Relaxed structures: Fm-3m CaF2(111) on C2/c LaNbO4(22-1)

4 cells of CaF2(111) on 1 of LaNbO4(22-1), with [1-21] along [1-10]; the film is strained by +4.4% and +0.6% in the plane and −2.3% along its normal. The learned potential PET-MAD placed the film on the substrate, for up to three pairs of terminations. DFT then relaxed up to 6 Å on each side of the interface, with the rest of the substrate held and the rest of the film rigid, and the same atoms of each slab alone.

The strained slab of Fm-3m CaF2(111) alone (24 Ca and 48 F atoms), relaxed in r2SCAN+rVV10:
72
Lattice="6.8024 0 0 -0.2877 7.8739 0 0 0 30.24" pbc="T T F"
F 6.181 0.909 6.708
F 2.71 2.878 6.707
F 6.044 4.841 6.708
F 2.569 6.815 6.706
Ca 3.922 0.891 7.473
Ca 0.448 2.86 7.473
Ca 3.78 4.827 7.473
Ca 0.307 6.794 7.474
F 1.656 0.898 8.229
F 4.983 2.87 8.229
F 1.51 4.838 8.229
F 4.841 6.8 8.226
F 3.925 0.855 9.774
F 0.451 2.825 9.775
F 3.78 4.793 9.777
F 0.306 6.764 9.776
Ca 1.656 0.857 10.523
Ca 4.987 2.827 10.524
Ca 1.516 4.793 10.525
Ca 4.844 6.763 10.523
F 6.193 0.86 11.269
F 2.72 2.826 11.269
F 6.05 4.795 11.27
F 2.576 6.764 11.269
F 1.656 0.826 12.847
F 4.985 2.795 12.847
F 1.512 4.763 12.847
F 4.841 6.732 12.847
Ca 6.191 0.831 13.589
Ca 2.718 2.8 13.589
Ca 6.047 4.768 13.589
Ca 2.574 6.737 13.589
F 3.925 0.838 14.331
F 0.451 2.806 14.331
F 3.781 4.775 14.331
F 0.307 6.743 14.331
F 6.191 0.826 15.909
F 2.718 2.795 15.909
F 6.047 4.763 15.909
F 2.574 6.732 15.909
Ca 3.924 0.831 16.651
Ca 0.451 2.8 16.651
Ca 3.78 4.768 16.651
Ca 0.307 6.737 16.651
F 1.657 0.838 17.394
F 4.986 2.806 17.394
F 1.513 4.775 17.394
F 4.843 6.743 17.394
F 3.923 0.806 18.972
F 0.45 2.775 18.972
F 3.779 4.743 18.972
F 0.306 6.712 18.972
Ca 1.66 0.806 19.717
Ca 4.989 2.774 19.717
Ca 1.516 4.743 19.717
Ca 4.845 6.711 19.717
F 6.192 0.808 20.465
F 2.719 2.776 20.465
F 6.049 4.745 20.465
F 2.575 6.713 20.465
F 1.657 0.766 22.013
F 4.987 2.735 22.013
F 1.514 4.703 22.013
F 4.843 6.672 22.013
Ca 6.194 0.775 22.768
Ca 2.721 2.743 22.768
Ca 6.05 4.712 22.768
Ca 2.577 6.68 22.768
F 3.931 0.757 23.534
F 0.458 2.726 23.534
F 3.787 4.694 23.534
F 0.314 6.663 23.534
